Relaxed structures: Pbam Ru5Si3(010) on Fd-3m Si(110)

1 cell of Ru5Si3(010) on 1 of Si(110), with [001] along [1-10]; the film is strained by +3.8% and −4.4% in the plane and +0.9% along its normal. The learned potential PET-MAD placed the film on the substrate, for up to three pairs of terminations. DFT then relaxed up to 6 Å on each side of the interface, with the rest of the substrate held and the rest of the film rigid, and the same atoms of each slab alone.

The interface (2 H, 15 Ru and 33 Si atoms), relaxed in r2SCAN+rVV10:
50
Lattice="3.8403 0 0 0 5.431 0 0 0 50.4" pbc="T T F"
H 0.008 2.223 6.568
H 1.932 4.58 6.568
Si 1.927 0.02 7.784
Si 0.008 1.355 7.785
Si 0.006 2.723 9.684
Si 1.927 4.077 9.683
Si 1.922 0.004 11.598
Si 0.004 1.359 11.597
Si 0 2.716 13.511
Si 1.92 4.073 13.511
Si 1.92 0 15.432
Si 0 1.358 15.432
Si 0 2.716 17.352
Si 1.92 4.073 17.352
Si 1.92 0 19.272
Si 0 1.358 19.272
Si 0 2.716 21.192
Si 1.92 4.073 21.192
Si 1.92 0 23.112
Si 0 1.358 23.112
Si 3.829 2.745 24.985
Si 1.909 4.082 25.077
Si 3.826 1.317 26.803
Si 1.906 5.414 27.051
Si 3.815 2.384 28.844
Si 1.896 4.932 29.442
Ru 1.892 2.079 30.299
Ru 3.814 3.988 30.525
Si 3.812 0.839 30.738
Ru 1.889 5.364 32.007
Ru 3.806 1.958 32.805
Si 3.806 4.332 32.982
Si 1.883 1.233 34.055
Ru 1.883 3.665 34.273
Ru 3.802 0.169 35.114
Si 3.801 3.204 35.693
Ru 1.878 1.842 36.383
Ru 1.882 4.56 36.847
Si 3.803 0.385 37.652
Ru 3.799 2.809 38.03
Ru 1.88 1.02 39.067
Si 1.878 3.718 39.061
Ru 3.799 4.638 40.1
Si 3.8 1.602 40.566
Ru 1.879 2.901 41.285
Ru 1.878 0.205 41.709
Si 3.799 4.294 42.52
Ru 3.8 1.897 43.04
Ru 1.877 3.858 43.837
Si 1.879 0.929 43.967

The strained slab of Pbam Ru5Si3(010) alone (15 Ru and 9 Si atoms), relaxed in r2SCAN+rVV10:
24
Lattice="3.8403 0 0 0 5.431 0 0 0 26.88" pbc="T T F"
Ru 3.586 3.75 6.762
Si 3.585 0.927 6.935
Ru 1.665 2.433 7.646
Ru 1.665 5.231 8.054
Si 3.585 4.083 9.077
Ru 3.585 1.537 9.281
Si 1.665 0.585 10.317
Ru 1.665 3.306 10.264
Ru 3.586 5.123 11.367
Si 3.585 2.751 11.816
Ru 1.663 1.428 12.546
Ru 1.667 4.146 13.009
Si 3.588 5.402 13.815
Ru 3.584 2.395 14.193
Ru 1.665 0.606 15.23
Si 1.664 3.303 15.224
Ru 3.584 4.224 16.262
Si 3.585 1.188 16.729
Ru 1.665 2.487 17.448
Ru 1.664 5.222 17.872
Si 3.584 3.88 18.683
Ru 3.585 1.483 19.202
Ru 1.662 3.443 20
Si 1.664 0.515 20.13

The interface (2 H, 15 Ru and 33 Si atoms), relaxed in r2SCAN+rVV10:
50
Lattice="3.8403 0 0 0 5.431 0 0 0 50.4" pbc="T T F"
H 0.008 2.223 6.537
H 1.932 4.58 6.537
Si 1.927 0.02 7.753
Si 0.008 1.355 7.753
Si 0.006 2.723 9.653
Si 1.927 4.077 9.652
Si 1.922 0.004 11.567
Si 0.004 1.359 11.566
Si 0 2.716 13.48
Si 1.92 4.073 13.48
Si 1.92 0 15.4
Si 0 1.358 15.4
Si 0 2.716 17.32
Si 1.92 4.073 17.32
Si 1.92 0 19.241
Si 0 1.358 19.241
Si 0 2.716 21.161
Si 1.92 4.073 21.161
Si 1.92 0 23.081
Si 0 1.358 23.081
Si 3.838 2.701 25.038
Si 1.918 4.056 24.968
Si 1.917 0.022 26.834
Si 3.837 1.387 27.019
Si 1.915 4.18 28.732
Si 3.835 2.529 29.118
Si 1.914 0.259 30.465
Ru 1.915 2.731 30.555
Ru 3.834 1.085 31.524
Si 3.834 3.451 32.01
Ru 1.914 4.744 32.673
Ru 1.914 2.038 33.23
Si 3.834 0.723 33.919
Ru 3.834 3.809 34.409
Ru 1.914 0.184 35.414
Si 1.913 2.897 35.428
Ru 3.833 1.976 36.453
Si 3.835 4.987 36.834
Ru 1.913 3.729 37.638
Ru 1.916 1.015 38.102
Si 3.837 2.271 38.908
Ru 3.834 4.695 39.277
Si 1.913 0.198 40.318
Ru 1.914 2.899 40.348
Ru 3.833 1.126 41.368
Si 3.834 3.631 41.593
Ru 1.912 4.854 42.559
Ru 1.918 2.124 43.029
Si 3.833 0.508 43.695
Ru 3.835 3.421 43.908

The strained slab of Pbam Ru5Si3(010) alone (15 Ru and 9 Si atoms), relaxed in r2SCAN+rVV10:
24
Lattice="3.8403 0 0 0 5.431 0 0 0 26.88" pbc="T T F"
Si 1.908 0.104 6.707
Ru 1.908 2.992 6.855
Ru 3.828 1.066 7.657
Si 3.828 3.408 8.228
Ru 1.908 4.775 8.954
Ru 1.908 2.052 9.432
Si 3.829 0.739 10.127
Ru 3.828 3.814 10.592
Ru 1.909 0.193 11.653
Si 1.908 2.901 11.651
Ru 3.828 1.996 12.679
Si 3.829 5.007 13.061
Ru 1.907 3.749 13.865
Ru 1.911 1.036 14.329
Si 3.832 2.291 15.134
Ru 3.828 4.716 15.503
Si 1.908 0.218 16.545
Ru 1.909 2.919 16.574
Ru 3.828 1.146 17.595
Si 3.829 3.651 17.819
Ru 1.907 4.874 18.785
Ru 1.912 2.145 19.255
Si 3.827 0.528 19.922
Ru 3.829 3.441 20.135

The interface (2 H, 15 Ru and 33 Si atoms), relaxed in r2SCAN+rVV10:
50
Lattice="3.8403 0 0 0 5.431 0 0 0 51.2" pbc="T T F"
H 0.008 2.223 6.862
H 1.932 4.58 6.862
Si 1.927 0.02 8.077
Si 0.008 1.355 8.078
Si 0.006 2.723 9.978
Si 1.927 4.077 9.976
Si 1.922 0.004 11.892
Si 0.004 1.359 11.89
Si 0 2.716 13.805
Si 1.92 4.073 13.805
Si 1.92 0 15.725
Si 0 1.358 15.725
Si 0 2.716 17.645
Si 1.92 4.073 17.645
Si 1.92 0 19.565
Si 0 1.358 19.565
Si 0 2.716 21.486
Si 1.92 4.073 21.486
Si 1.92 0 23.406
Si 0 1.358 23.406
Si 1.919 4.062 25.301
Si 3.839 2.707 25.35
Si 1.917 0.033 27.166
Si 3.838 1.393 27.321
Si 1.917 4.189 29.091
Si 3.836 2.646 29.345
Si 1.914 0.251 30.89
Ru 1.914 2.604 30.864
Si 3.834 3.575 32.054
Ru 3.834 1.001 32.189
Ru 1.914 4.528 33.031
Si 1.914 1.488 33.609
Ru 3.834 2.839 34.334
Ru 3.834 0.109 34.782
Si 1.914 4.248 35.546
Ru 1.914 1.871 35.987
Si 3.834 0.966 37.007
Ru 3.834 3.685 37.012
Ru 1.913 0.031 38.059
Si 1.915 3.041 38.44
Ru 3.833 1.783 39.244
Ru 3.835 4.482 39.717
Si 1.916 0.403 40.422
Ru 1.913 2.777 40.973
Ru 3.835 0.843 41.889
Si 3.833 3.694 41.97
Si 1.911 1.71 43.288
Ru 1.914 4.626 43.298
Ru 3.83 2.756 44.139
Ru 3.833 0.16 44.384

The strained slab of Pbam Ru5Si3(010) alone (15 Ru and 9 Si atoms), relaxed in r2SCAN+rVV10:
24
Lattice="3.8403 0 0 0 5.431 0 0 0 26.88" pbc="T T F"
Si 1.912 0.079 6.701
Ru 1.912 2.697 6.786
Si 3.832 3.607 7.798
Ru 3.832 0.96 7.926
Ru 1.912 4.568 8.911
Si 1.912 1.582 9.307
Ru 3.832 2.842 10.085
Ru 3.832 0.107 10.547
Si 1.912 4.276 11.377
Ru 1.912 1.868 11.731
Si 3.832 0.964 12.771
Ru 3.832 3.682 12.775
Ru 1.911 0.028 13.822
Si 1.913 3.039 14.204
Ru 3.831 1.781 15.008
Ru 3.833 4.479 15.48
Si 1.913 0.4 16.185
Ru 1.911 2.774 16.736
Ru 3.833 0.84 17.653
Si 3.831 3.691 17.734
Si 1.909 1.708 19.051
Ru 1.912 4.623 19.061
Ru 3.828 2.753 19.903
Ru 3.831 0.157 20.148
